Relaxed structures from a DFT study of In at the Σ5 (310)[001] symmetric tilt grain boundary in bcc Mo

They can include metastable forms and reference structures, such as a clean host or a free molecule. Learned potentials proposed many of the starting structures, and made any amorphous part.

A periodic cell (InMo129), relaxed in r2SCAN with the first 15 atoms held:
130
Lattice="7.8769 4.9818 0 -7.8769 4.9818 0 0 0 26.3914" pbc="T T T"
Mo -4.726 4.444 0
Mo -1.575 4.444 0
Mo 1.575 4.444 0
Mo 4.726 4.444 0
Mo 0 9.426 0
Mo -1.998 1.502 1.194
Mo 1.153 1.502 1.194
Mo -3.573 6.484 1.194
Mo -0.422 6.484 1.194
Mo 2.728 6.484 1.194
Mo -1.153 1.502 25.198
Mo 1.998 1.502 25.198
Mo -2.728 6.484 25.198
Mo 0.422 6.484 25.198
Mo 3.573 6.484 25.198
Mo -3.465 3.497 2.108
Mo -0.315 3.497 2.108
Mo 2.835 3.498 2.108
Mo -1.891 8.479 2.106
Mo 1.26 8.48 2.108
Mo -0.333 0.486 3.104
Mo -5.059 5.468 3.105
Mo -1.909 5.468 3.103
Mo 1.243 5.468 3.103
Mo 4.393 5.468 3.106
Mo -1.898 2.496 4.109
Mo 1.252 2.495 4.108
Mo -3.474 7.478 4.11
Mo -0.322 7.478 4.11
Mo 2.829 7.477 4.107
Mo -6.622 4.483 5.091
Mo -3.471 4.48 5.092
Mo -0.319 4.478 5.088
Mo 2.832 4.482 5.092
Mo 5.981 4.482 5.091
Mo -0.321 1.489 6.083
Mo -5.047 6.475 6.084
Mo -1.897 6.471 6.078
Mo 1.255 6.472 6.08
Mo 4.405 6.471 6.085
Mo -5.044 3.491 7.083
Mo -1.893 3.49 7.094
Mo 1.255 3.49 7.088
Mo 4.408 3.489 7.093
Mo -0.319 8.472 7.089
Mo -6.618 5.481 8.087
Mo -3.464 5.476 8.072
Mo -0.315 5.474 8.063
Mo 2.838 5.48 8.089
Mo 5.988 5.482 8.086
Mo -1.887 7.467 9.047
Mo 1.274 7.467 9.049
Mo -3.465 2.481 9.066
Mo -0.308 2.482 9.059
Mo 2.837 2.483 9.07
Mo -5.056 4.477 10.069
Mo -1.902 4.484 10.07
Mo 1.262 4.487 10.07
Mo 4.411 4.5 10.077
Mo -0.326 9.482 10.074
Mo -3.478 6.463 11.023
Mo -0.268 6.485 10.965
Mo -1.877 1.478 11.086
Mo 1.27 1.47 11.077
Mo 2.863 6.466 11.092
Mo -0.349 3.43 11.947
Mo -3.557 3.471 11.999
Mo 2.761 3.481 11.998
Mo 1.161 8.444 11.988
Mo -1.985 8.463 11.986
Mo 0.015 0.523 13.199
Mo -4.728 5.49 13.194
Mo 1.584 5.489 13.197
Mo 4.719 5.504 13.189
In -1.573 5.639 13.195
Mo -2.798 3.432 14.445
Mo 0.408 3.471 14.394
Mo 3.568 3.461 14.406
Mo -1.161 8.462 14.408
Mo 1.97 8.463 14.394
Mo -1.271 1.479 15.304
Mo 1.868 1.486 15.3
Mo 3.462 6.453 15.313
Mo -2.877 6.487 15.425
Mo 0.332 6.465 15.367
Mo -4.412 4.49 16.322
Mo -1.247 4.487 16.323
Mo 1.906 4.481 16.322
Mo 5.052 4.503 16.318
Mo 0.315 9.486 16.314
Mo -2.841 2.484 17.332
Mo 0.317 2.484 17.326
Mo 3.455 2.487 17.343
Mo -1.262 7.469 17.345
Mo 1.892 7.468 17.32
Mo -5.985 5.482 18.304
Mo -2.833 5.477 18.331
Mo 0.316 5.478 18.321
Mo 3.469 5.483 18.306
Mo 6.618 5.484 18.307
Mo -4.406 3.491 19.305
Mo -1.258 3.492 19.297
Mo 1.893 3.493 19.309
Mo 5.046 3.492 19.302
Mo 0.319 8.473 19.298
Mo 0.32 1.49 20.306
Mo -4.406 6.474 20.311
Mo -1.254 6.473 20.313
Mo 1.896 6.477 20.307
Mo 5.046 6.471 20.309
Mo -5.979 4.483 21.3
Mo -2.828 4.478 21.303
Mo 0.323 4.48 21.301
Mo 3.474 4.484 21.3
Mo 6.624 4.482 21.301
Mo -1.252 2.497 22.282
Mo 1.898 2.495 22.285
Mo -2.827 7.478 22.282
Mo 0.325 7.479 22.282
Mo 3.476 7.478 22.284
Mo 0.333 0.487 23.285
Mo -4.394 5.468 23.287
Mo -1.243 5.469 23.289
Mo 1.907 5.468 23.286
Mo 5.059 5.468 23.287
Mo -2.836 3.497 24.286
Mo 0.315 3.497 24.285
Mo 3.466 3.497 24.285
Mo -1.259 8.479 24.287
Mo 1.892 8.479 24.284

A periodic cell (InMo129), relaxed in r2SCAN with the first 15 atoms held:
130
Lattice="7.8769 4.9818 0 -7.8769 4.9818 0 0 0 26.3914" pbc="T T T"
Mo -4.726 4.444 0
Mo -1.575 4.444 0
Mo 1.575 4.444 0
Mo 4.726 4.444 0
Mo 0 9.426 0
Mo -1.998 1.502 1.194
Mo 1.153 1.502 1.194
Mo -3.573 6.484 1.194
Mo -0.422 6.484 1.194
Mo 2.728 6.484 1.194
Mo -1.153 1.502 25.198
Mo 1.998 1.502 25.198
Mo -2.728 6.484 25.198
Mo 0.422 6.484 25.198
Mo 3.573 6.484 25.198
Mo -3.47 3.494 2.107
Mo -0.319 3.495 2.108
Mo 2.831 3.496 2.109
Mo -1.895 8.477 2.106
Mo 1.256 8.478 2.11
Mo -0.34 0.483 3.105
Mo -5.065 5.465 3.099
Mo -1.915 5.467 3.106
Mo 1.234 5.464 3.099
Mo 4.386 5.464 3.105
Mo -1.908 2.491 4.107
Mo 1.242 2.493 4.108
Mo -3.484 7.471 4.109
Mo -0.333 7.471 4.109
Mo 2.819 7.475 4.109
Mo -6.635 4.478 5.096
Mo -3.484 4.474 5.088
Mo -0.332 4.476 5.09
Mo 2.821 4.476 5.094
Mo 5.97 4.473 5.088
Mo -0.336 1.482 6.085
Mo -5.057 6.463 6.078
Mo -1.91 6.467 6.095
Mo 1.237 6.463 6.074
Mo 4.39 6.465 6.085
Mo -5.062 3.478 7.092
Mo -1.912 3.481 7.088
Mo 1.241 3.478 7.095
Mo 4.391 3.476 7.079
Mo -0.339 8.456 7.078
Mo -6.633 5.468 8.082
Mo -3.487 5.467 8.069
Mo -0.332 5.467 8.075
Mo 2.812 5.471 8.077
Mo 5.967 5.472 8.071
Mo -3.481 2.48 9.068
Mo -0.336 2.48 9.071
Mo 2.808 2.463 9.058
Mo 1.249 7.439 9.054
Mo -1.913 7.462 9.091
Mo 4.348 4.498 10.021
Mo -0.299 9.485 10.013
Mo -5.06 4.472 10.069
Mo -1.916 4.459 10.074
Mo 1.237 4.468 10.077
Mo -3.506 6.388 11.032
Mo -0.284 6.414 11.032
Mo -1.89 1.448 11.07
Mo 1.251 1.479 11.086
Mo 2.831 6.456 11.074
Mo -3.571 3.453 12
Mo -0.425 3.472 12.003
Mo 2.736 3.466 11.999
In -1.977 8.437 12.045
Mo 1.16 8.455 11.984
Mo 0.01 0.546 13.221
Mo -4.705 5.517 13.199
Mo -1.554 5.517 13.197
Mo 1.59 5.519 13.204
Mo 4.707 5.671 13.283
Mo -2.732 3.508 14.398
Mo 0.411 3.487 14.395
Mo 3.562 3.511 14.406
Mo 2.011 8.465 14.387
Mo -1.139 8.469 14.545
Mo -1.261 1.512 15.328
Mo 1.893 1.495 15.306
Mo -2.837 6.474 15.327
Mo 0.327 6.48 15.32
Mo 3.469 6.487 15.343
Mo -4.392 4.514 16.316
Mo -1.233 4.512 16.323
Mo 1.912 4.502 16.314
Mo 5.068 4.504 16.333
Mo 0.343 9.487 16.333
Mo -2.816 2.501 17.33
Mo 0.336 2.494 17.322
Mo 3.485 2.499 17.326
Mo 1.907 7.48 17.335
Mo -1.241 7.473 17.358
Mo -5.963 5.5 18.311
Mo -2.814 5.494 18.311
Mo 0.333 5.492 18.313
Mo 3.484 5.491 18.314
Mo 6.635 5.495 18.315
Mo -4.393 3.502 19.303
Mo -1.243 3.501 19.302
Mo 1.908 3.502 19.301
Mo 5.059 3.499 19.307
Mo 0.335 8.483 19.305
Mo 0.332 1.501 20.311
Mo -4.397 6.481 20.306
Mo -1.244 6.479 20.317
Mo 1.908 6.48 20.311
Mo 5.058 6.482 20.312
Mo -5.967 4.489 21.302
Mo -2.818 4.488 21.3
Mo 0.332 4.489 21.3
Mo 3.482 4.488 21.303
Mo 6.634 4.489 21.302
Mo -1.244 2.503 22.283
Mo 1.907 2.502 22.282
Mo -2.819 7.484 22.284
Mo 0.332 7.485 22.285
Mo 3.482 7.484 22.283
Mo 0.338 0.492 23.287
Mo -4.388 5.473 23.286
Mo -1.237 5.474 23.288
Mo 1.914 5.473 23.287
Mo 5.064 5.474 23.289
Mo -2.833 3.5 24.285
Mo 0.318 3.5 24.286
Mo 3.469 3.499 24.286
Mo -1.258 8.482 24.286
Mo 1.892 8.482 24.287

A periodic cell (InMo129), relaxed in r2SCAN with the first 15 atoms held:
130
Lattice="7.8769 4.9818 0 -7.8769 4.9818 0 0 0 26.3914" pbc="T T T"
Mo -4.726 4.444 0
Mo -1.575 4.444 0
Mo 1.575 4.444 0
Mo 4.726 4.444 0
Mo 0 9.426 0
Mo -1.998 1.502 1.194
Mo 1.153 1.502 1.194
Mo -3.573 6.484 1.194
Mo -0.422 6.484 1.194
Mo 2.728 6.484 1.194
Mo -1.153 1.502 25.198
Mo 1.998 1.502 25.198
Mo -2.728 6.484 25.198
Mo 0.422 6.484 25.198
Mo 3.573 6.484 25.198
Mo -3.469 3.497 2.11
Mo -0.319 3.496 2.104
Mo 2.833 3.496 2.11
Mo -1.893 8.479 2.109
Mo 1.258 8.478 2.102
Mo -0.336 0.487 3.106
Mo -5.063 5.466 3.106
Mo -1.911 5.467 3.107
Mo 1.241 5.469 3.106
Mo 4.39 5.467 3.105
Mo -1.9 2.496 4.108
Mo 1.253 2.497 4.113
Mo -3.478 7.477 4.11
Mo -0.328 7.478 4.114
Mo 2.825 7.477 4.109
Mo -6.622 4.48 5.086
Mo -3.475 4.485 5.101
Mo -0.328 4.48 5.087
Mo 2.826 4.481 5.096
Mo 5.976 4.481 5.096
Mo -0.324 1.488 6.091
Mo -5.05 6.471 6.075
Mo -1.901 6.471 6.078
Mo 1.248 6.47 6.09
Mo 4.399 6.471 6.084
Mo -5.053 3.488 7.084
Mo -1.898 3.488 7.077
Mo 1.25 3.489 7.091
Mo 4.4 3.493 7.085
Mo -0.32 8.471 7.089
Mo -6.627 5.47 8.075
Mo -3.469 5.485 8.104
Mo -0.31 5.47 8.077
Mo 2.833 5.487 8.092
Mo 5.977 5.49 8.087
Mo 2.794 2.504 9.03
Mo -1.851 7.492 9.024
Mo -3.472 2.457 9.067
Mo -0.325 2.477 9.068
Mo 1.256 7.455 9.07
Mo -5.087 4.439 10.041
Mo -1.861 4.426 10.025
Mo 1.254 4.503 10.088
Mo 4.393 4.471 10.093
Mo -0.321 9.49 10.081
Mo -1.872 1.485 11.077
Mo 1.302 1.482 11.079
In -3.434 6.447 11.132
Mo -0.344 6.476 11.09
Mo 2.837 6.474 11.093
Mo -3.537 3.495 11.977
Mo -0.404 3.476 11.998
Mo 2.684 3.535 12.038
Mo 1.173 8.462 12
Mo -1.937 8.565 12.04
Mo -0.01 0.562 13.19
Mo 1.583 5.546 13.222
Mo 4.735 5.566 13.206
Mo -4.763 5.481 13.336
Mo -1.519 5.473 13.261
Mo -2.745 3.457 14.403
Mo 0.416 3.48 14.4
Mo 3.564 3.498 14.406
Mo -1.146 8.455 14.396
Mo 1.974 8.459 14.405
Mo -1.261 1.48 15.331
Mo 1.881 1.478 15.329
Mo -2.845 6.463 15.309
Mo 0.307 6.457 15.336
Mo 3.461 6.465 15.332
Mo -4.395 4.491 16.331
Mo -1.249 4.488 16.322
Mo 1.904 4.49 16.32
Mo 5.059 4.491 16.319
Mo 0.327 9.475 16.329
Mo -2.829 2.482 17.329
Mo 0.319 2.488 17.331
Mo 3.473 2.484 17.322
Mo -1.258 7.462 17.322
Mo 1.896 7.464 17.33
Mo -5.979 5.48 18.309
Mo -2.828 5.479 18.305
Mo 0.322 5.48 18.315
Mo 3.475 5.479 18.311
Mo 6.622 5.478 18.313
Mo -4.404 3.489 19.304
Mo -1.252 3.488 19.3
Mo 1.9 3.49 19.301
Mo 5.05 3.489 19.3
Mo 0.322 8.47 19.302
Mo 0.324 1.489 20.309
Mo -4.401 6.471 20.308
Mo -1.25 6.471 20.307
Mo 1.9 6.471 20.309
Mo 5.051 6.471 20.309
Mo -5.976 4.48 21.3
Mo -2.825 4.481 21.3
Mo 0.327 4.479 21.301
Mo 3.478 4.481 21.3
Mo 6.628 4.479 21.3
Mo -1.248 2.496 22.281
Mo 1.902 2.495 22.282
Mo -2.825 7.478 22.282
Mo 0.326 7.477 22.281
Mo 3.477 7.479 22.282
Mo 0.335 0.486 23.287
Mo -4.391 5.468 23.287
Mo -1.242 5.468 23.286
Mo 1.909 5.468 23.287
Mo 5.06 5.468 23.287
Mo -2.834 3.497 24.286
Mo 0.316 3.496 24.286
Mo 3.466 3.497 24.284
Mo -1.261 8.479 24.285
Mo 1.892 8.478 24.286

A periodic cell (InMo129), relaxed in r2SCAN with the first 15 atoms held:
130
Lattice="7.8769 4.9818 0 -7.8769 4.9818 0 0 0 26.3914" pbc="T T T"
Mo -4.726 4.444 0
Mo -1.575 4.444 0
Mo 1.575 4.444 0
Mo 4.726 4.444 0
Mo 0 9.426 0
Mo -1.998 1.502 1.194
Mo 1.153 1.502 1.194
Mo -3.573 6.484 1.194
Mo -0.422 6.484 1.194
Mo 2.728 6.484 1.194
Mo -1.153 1.502 25.198
Mo 1.998 1.502 25.198
Mo -2.728 6.484 25.198
Mo 0.422 6.484 25.198
Mo 3.573 6.484 25.198
Mo -3.471 3.5 2.111
Mo -0.322 3.495 2.107
Mo 2.829 3.498 2.11
Mo -1.896 8.478 2.112
Mo 1.256 8.478 2.113
Mo -0.34 0.485 3.107
Mo -5.069 5.471 3.112
Mo -1.917 5.468 3.106
Mo 1.234 5.466 3.108
Mo 4.388 5.47 3.109
Mo -1.91 2.495 4.116
Mo 1.24 2.493 4.116
Mo -3.482 7.476 4.108
Mo -0.336 7.48 4.119
Mo 2.811 7.477 4.107
Mo -6.64 4.477 5.091
Mo -3.487 4.477 5.102
Mo -0.335 4.479 5.095
Mo 2.816 4.479 5.102
Mo 5.969 4.477 5.09
Mo -0.338 1.49 6.081
Mo -5.06 6.471 6.09
Mo -1.913 6.468 6.08
Mo 1.24 6.47 6.085
Mo 4.382 6.47 6.088
Mo -5.059 3.476 7.09
Mo -1.912 3.498 7.1
Mo 1.234 3.498 7.097
Mo 4.376 3.479 7.088
Mo -0.342 8.466 7.112
Mo 5.913 5.508 8.032
Mo -6.604 5.503 8.051
Mo -3.486 5.471 8.088
Mo -0.336 5.451 8.087
Mo 2.808 5.468 8.092
Mo -1.964 7.399 9.038
Mo -3.484 2.49 9.08
Mo -0.336 2.453 9.098
Mo 2.805 2.486 9.084
Mo 1.277 7.417 9.057
Mo -5.097 4.482 10.087
Mo -1.924 4.487 10.089
Mo 1.241 4.485 10.088
Mo 4.41 4.488 10.089
In -0.374 9.463 10.091
Mo -1.937 1.544 11.146
Mo 1.294 1.517 11.143
Mo -3.476 6.443 11.078
Mo -0.33 6.47 11.057
Mo 2.826 6.452 11.082
Mo -3.584 3.485 12.008
Mo -0.411 3.507 12.012
Mo 2.737 3.494 12.012
Mo -2.071 8.404 12.08
Mo 1.205 8.373 12.072
Mo 0.015 0.518 13.212
Mo -4.712 5.544 13.213
Mo -1.558 5.531 13.198
Mo 1.594 5.525 13.213
Mo 4.723 5.512 13.218
Mo -2.718 3.485 14.391
Mo 0.436 3.476 14.397
Mo 3.573 3.476 14.414
Mo -1.159 8.462 14.416
Mo 2.014 8.468 14.407
Mo -1.249 1.482 15.304
Mo 1.901 1.478 15.321
Mo -2.823 6.47 15.319
Mo 0.33 6.468 15.319
Mo 3.482 6.465 15.327
Mo -4.375 4.498 16.324
Mo -1.23 4.494 16.307
Mo 1.916 4.497 16.319
Mo 5.069 4.499 16.326
Mo 0.346 9.48 16.323
Mo -2.812 2.488 17.322
Mo 0.337 2.487 17.32
Mo 3.488 2.488 17.327
Mo -1.237 7.467 17.322
Mo 1.913 7.469 17.325
Mo -5.964 5.485 18.308
Mo -2.813 5.484 18.305
Mo 0.337 5.481 18.306
Mo 3.487 5.483 18.309
Mo 6.638 5.484 18.305
Mo -4.389 3.491 19.299
Mo -1.238 3.493 19.295
Mo 1.911 3.493 19.299
Mo 5.062 3.492 19.299
Mo 0.337 8.474 19.297
Mo 0.336 1.492 20.305
Mo -4.39 6.473 20.306
Mo -1.24 6.474 20.306
Mo 1.91 6.474 20.306
Mo 5.061 6.475 20.305
Mo -5.965 4.483 21.298
Mo -2.815 4.483 21.297
Mo 0.336 4.483 21.297
Mo 3.487 4.483 21.298
Mo 6.637 4.484 21.298
Mo -1.242 2.499 22.279
Mo 1.909 2.498 22.28
Mo -2.817 7.48 22.28
Mo 0.334 7.48 22.28
Mo 3.484 7.48 22.28
Mo 0.339 0.489 23.285
Mo -4.387 5.47 23.285
Mo -1.236 5.471 23.284
Mo 1.914 5.471 23.285
Mo 5.066 5.471 23.284
Mo -2.832 3.498 24.283
Mo 0.319 3.498 24.282
Mo 3.47 3.498 24.284
Mo -1.257 8.481 24.285
Mo 1.894 8.48 24.284

A slab (InMo129), relaxed in r2SCAN with the first 15 atoms held:
130
Lattice="7.8769 4.9818 0 -7.8769 4.9818 0 0 0 37.72" pbc="T T F"
Mo -1.161 1.522 17.173
Mo 1.989 1.522 17.173
Mo -2.737 6.504 17.173
Mo 0.414 6.504 17.173
Mo 3.565 6.504 17.173
Mo -4.721 4.457 18.357
Mo -1.57 4.457 18.357
Mo 1.581 4.457 18.357
Mo 4.732 4.457 18.357
Mo 0.005 9.439 18.357
Mo -1.973 1.498 19.564
Mo 1.178 1.498 19.564
Mo -3.548 6.48 19.564
Mo -0.397 6.48 19.564
Mo 2.754 6.48 19.564
Mo -2.822 3.407 6.492
Mo 0.329 3.408 6.492
Mo 3.479 3.408 6.492
Mo -1.247 8.389 6.492
Mo 1.904 8.389 6.492
Mo -1.25 1.571 7.281
Mo 1.901 1.571 7.281
Mo -2.825 6.553 7.281
Mo 0.326 6.553 7.281
Mo 3.476 6.553 7.281
Mo -4.402 4.505 8.245
Mo -1.251 4.506 8.245
Mo 1.9 4.506 8.245
Mo 5.05 4.506 8.245
Mo 0.324 9.487 8.245
Mo -2.824 2.499 9.289
Mo 0.327 2.499 9.289
Mo 3.478 2.499 9.289
Mo -1.248 7.481 9.289
Mo 1.902 7.481 9.289
Mo -5.976 5.487 10.256
Mo -2.825 5.487 10.256
Mo 0.326 5.487 10.256
Mo 3.477 5.487 10.256
Mo 6.627 5.487 10.256
Mo -4.398 3.506 11.27
Mo -1.247 3.506 11.27
Mo 1.903 3.506 11.27
Mo 5.054 3.506 11.27
Mo 0.328 8.487 11.27
Mo 0.322 1.516 12.264
Mo -4.404 6.498 12.264
Mo -1.254 6.498 12.264
Mo 1.897 6.498 12.264
Mo 5.048 6.497 12.264
Mo -5.981 4.506 13.257
Mo -2.83 4.506 13.257
Mo 0.321 4.506 13.257
Mo 3.472 4.506 13.257
Mo 6.623 4.506 13.257
Mo -1.252 2.52 14.248
Mo 1.899 2.52 14.248
Mo -2.827 7.502 14.248
Mo 0.324 7.502 14.248
Mo 3.475 7.502 14.248
Mo 0.329 0.511 15.246
Mo -4.398 5.493 15.246
Mo -1.247 5.494 15.247
Mo 1.904 5.493 15.247
Mo 5.055 5.493 15.246
Mo -2.84 3.52 16.25
Mo 0.31 3.52 16.249
Mo 3.461 3.52 16.248
Mo -1.265 8.502 16.25
Mo 1.886 8.502 16.249
Mo -3.456 3.494 20.47
Mo -0.305 3.494 20.471
Mo 2.846 3.495 20.468
Mo -1.881 8.476 20.466
Mo 1.269 8.477 20.47
Mo -0.319 0.48 21.474
Mo -5.045 5.464 21.475
Mo -1.895 5.463 21.474
Mo 1.255 5.462 21.475
Mo 4.406 5.463 21.475
Mo -1.889 2.494 22.488
Mo 1.26 2.493 22.48
Mo -3.465 7.475 22.487
Mo -0.313 7.474 22.486
Mo 2.838 7.475 22.48
Mo -6.612 4.48 23.463
Mo -3.461 4.477 23.464
Mo -0.311 4.476 23.465
Mo 2.842 4.48 23.462
Mo 5.992 4.476 23.461
Mo -0.31 1.484 24.453
Mo -5.034 6.471 24.463
Mo -1.886 6.468 24.457
Mo 1.262 6.471 24.462
Mo 4.417 6.466 24.454
Mo -5.039 3.485 25.455
Mo -1.893 3.49 25.485
Mo 1.252 3.485 25.455
Mo 4.409 3.486 25.468
Mo -0.319 8.467 25.467
Mo -6.617 5.474 26.459
Mo -3.465 5.473 26.454
Mo -0.321 5.473 26.454
Mo 2.832 5.473 26.459
Mo 5.984 5.474 26.454
Mo -3.471 2.474 27.443
Mo -0.307 2.474 27.442
Mo 2.838 2.469 27.456
Mo -1.889 7.454 27.457
Mo 1.262 7.452 27.455
Mo -5.031 4.451 28.429
Mo 1.256 4.451 28.429
Mo 4.413 4.478 28.437
Mo -0.312 9.46 28.436
Mo -1.888 4.475 28.493
Mo -3.486 6.496 29.44
Mo -0.292 6.495 29.44
Mo -1.888 1.478 29.49
Mo 1.266 1.494 29.483
Mo 2.832 6.476 29.48
Mo -3.499 3.486 30.375
Mo -0.288 3.486 30.373
Mo 2.832 3.562 30.426
Mo 1.26 8.543 30.427
Mo -1.892 8.495 30.457
Mo -0.304 0.383 31.236
Mo -4.998 5.413 31.227
Mo 1.218 5.415 31.225
Mo 4.403 5.369 31.236
In -1.89 5.561 31.671

A slab (InMo130), relaxed in r2SCAN with the first 15 atoms held:
131
Lattice="7.8769 4.9818 0 -7.8769 4.9818 0 0 0 37.72" pbc="T T F"
Mo -1.161 1.522 17.173
Mo 1.989 1.522 17.173
Mo -2.737 6.504 17.173
Mo 0.414 6.504 17.173
Mo 3.565 6.504 17.173
Mo -4.721 4.457 18.357
Mo -1.57 4.457 18.357
Mo 1.581 4.457 18.357
Mo 4.732 4.457 18.357
Mo 0.005 9.439 18.357
Mo -1.973 1.498 19.564
Mo 1.178 1.498 19.564
Mo -3.548 6.48 19.564
Mo -0.397 6.48 19.564
Mo 2.754 6.48 19.564
Mo -2.824 3.41 6.493
Mo 0.326 3.41 6.493
Mo 3.477 3.41 6.493
Mo -1.249 8.392 6.493
Mo 1.902 8.392 6.493
Mo -1.252 1.573 7.281
Mo 1.899 1.573 7.281
Mo -2.828 6.555 7.281
Mo 0.323 6.555 7.281
Mo 3.474 6.555 7.281
Mo -4.404 4.507 8.245
Mo -1.253 4.507 8.245
Mo 1.897 4.507 8.245
Mo 5.048 4.507 8.245
Mo 0.322 9.489 8.245
Mo -2.826 2.5 9.289
Mo 0.325 2.5 9.289
Mo 3.476 2.5 9.289
Mo -1.25 7.482 9.289
Mo 1.9 7.482 9.289
Mo -5.978 5.489 10.256
Mo -2.827 5.489 10.256
Mo 0.324 5.489 10.256
Mo 3.475 5.489 10.256
Mo 6.625 5.489 10.256
Mo -4.4 3.507 11.27
Mo -1.249 3.507 11.27
Mo 1.901 3.507 11.27
Mo 5.052 3.507 11.27
Mo 0.326 8.489 11.27
Mo 0.32 1.517 12.264
Mo -4.406 6.499 12.264
Mo -1.256 6.499 12.264
Mo 1.895 6.499 12.264
Mo 5.046 6.499 12.264
Mo -5.982 4.507 13.257
Mo -2.831 4.507 13.257
Mo 0.319 4.507 13.257
Mo 3.47 4.507 13.257
Mo 6.621 4.507 13.257
Mo -1.253 2.521 14.249
Mo 1.898 2.521 14.249
Mo -2.829 7.503 14.249
Mo 0.322 7.503 14.249
Mo 3.473 7.503 14.248
Mo 0.327 0.512 15.246
Mo -4.399 5.494 15.247
Mo -1.248 5.494 15.246
Mo 1.903 5.494 15.246
Mo 5.053 5.494 15.246
Mo -2.842 3.521 16.249
Mo 0.309 3.521 16.249
Mo 3.46 3.52 16.249
Mo -1.266 8.502 16.249
Mo 1.885 8.502 16.249
Mo -3.456 3.494 20.468
Mo -0.305 3.494 20.468
Mo 2.846 3.494 20.467
Mo -1.88 8.476 20.469
Mo 1.271 8.475 20.468
Mo -0.319 0.481 21.474
Mo -5.045 5.463 21.474
Mo -1.894 5.463 21.474
Mo 1.257 5.463 21.476
Mo 4.407 5.463 21.475
Mo -1.888 2.494 22.483
Mo 1.264 2.495 22.485
Mo -3.463 7.476 22.484
Mo -0.311 7.476 22.485
Mo 2.838 7.476 22.485
Mo -6.609 4.48 23.463
Mo -3.459 4.48 23.462
Mo -0.307 4.479 23.462
Mo 2.842 4.479 23.462
Mo 5.994 4.48 23.463
Mo -0.307 1.487 24.458
Mo -5.036 6.469 24.458
Mo -1.885 6.472 24.458
Mo 1.267 6.473 24.463
Mo 4.418 6.472 24.458
Mo -5.041 3.489 25.464
Mo -1.889 3.488 25.456
Mo 1.26 3.487 25.464
Mo 4.409 3.488 25.457
Mo -0.316 8.471 25.464
Mo -6.616 5.476 26.462
Mo -3.466 5.478 26.453
Mo -0.313 5.478 26.455
Mo 2.833 5.478 26.455
Mo 5.988 5.479 26.454
Mo -3.466 2.476 27.453
Mo -0.311 2.481 27.457
Mo 2.842 2.482 27.458
Mo -1.88 7.458 27.453
Mo 1.265 7.457 27.472
Mo -5.032 4.464 28.436
Mo -1.885 4.472 28.417
Mo 1.266 4.472 28.434
Mo 4.416 4.472 28.417
Mo -0.313 9.446 28.436
Mo -1.888 1.492 29.466
Mo 1.266 1.477 29.482
Mo -3.459 6.474 29.466
Mo -0.312 6.479 29.49
Mo 2.842 6.479 29.491
Mo -3.458 3.532 30.418
Mo -0.353 3.541 30.429
Mo 2.874 3.542 30.43
Mo -1.898 8.513 30.418
Mo 1.261 8.528 30.448
Mo -1.931 5.395 31.228
Mo 4.462 5.393 31.227
Mo -0.309 0.428 31.263
Mo -5.04 5.411 31.264
Mo 1.265 5.357 31.256
In 1.263 2.514 32.564
